Relaxed structures: Fd-3m Si(100) on Fm-3m NaCl(100)

1 cell of Si(100) on 1 of NaCl(100), with [01-1] along [011]; the film is strained by +2.2% and +2.2% in the plane and −1.9% along its normal. The learned potential PET-MAD placed the film on the substrate, for up to three pairs of terminations. DFT then relaxed up to 6 Å on each side of the interface, with the rest of the substrate held and the rest of the film rigid, and the same atoms of each slab alone.

The interface (Cl7H2Na7Si17), relaxed in r2SCAN+rVV10:
33
Lattice="3.9255 0 0 0 3.9255 0 0 0 56" pbc="T T F"
Cl 1.966 1.96 7.161
Na 0.003 3.925 7.267
Na 1.974 1.968 9.975
Cl 0.003 3.925 10.006
Na 0 0 12.773
Cl 1.963 1.963 12.773
Cl 0 0 15.549
Na 1.963 1.963 15.549
Na 0 0 18.325
Cl 1.963 1.963 18.325
Cl 0.002 0.009 21.128
Na 1.965 1.969 21.084
Cl 1.968 2.02 23.864
Na 0.006 0.02 23.964
Si 1.977 0.961 26.478
Si 0.014 1.829 27.545
Si 0.014 3.76 28.918
Si 1.977 3.77 30.267
Si 1.977 1.808 31.611
Si 0.014 1.808 32.943
Si 0.014 3.771 34.275
Si 1.977 3.771 35.607
Si 1.977 1.808 36.939
Si 0.014 1.808 38.271
Si 0.014 3.771 39.603
Si 1.977 3.771 40.935
Si 1.977 1.808 42.267
Si 0.013 1.814 43.595
Si 0.04 3.777 44.928
Si 2.006 3.781 46.261
Si 1.694 1.818 47.529
H 0.23 1.821 47.781
H 2.295 1.816 48.886

The strained slab of Fd-3m Si(100) alone (H2Si17), relaxed in r2SCAN+rVV10:
19
Lattice="3.9255 0 0 0 3.9255 0 0 0 35.84" pbc="T T F"
Si 1.972 2.332 6.66
Si 0.01 1.769 7.862
Si 0.01 3.744 9.223
Si 1.973 3.746 10.568
Si 1.975 1.782 11.918
Si 0.013 1.782 13.25
Si 0.013 3.745 14.582
Si 1.975 3.745 15.915
Si 1.975 1.782 17.247
Si 0.013 1.782 18.578
Si 0.013 3.745 19.91
Si 1.975 3.745 21.243
Si 1.975 1.782 22.575
Si 0.011 1.788 23.902
Si 0.038 3.751 25.235
Si 2.005 3.755 26.568
Si 1.692 1.792 27.837
H 0.229 1.795 28.088
H 2.293 1.79 29.194
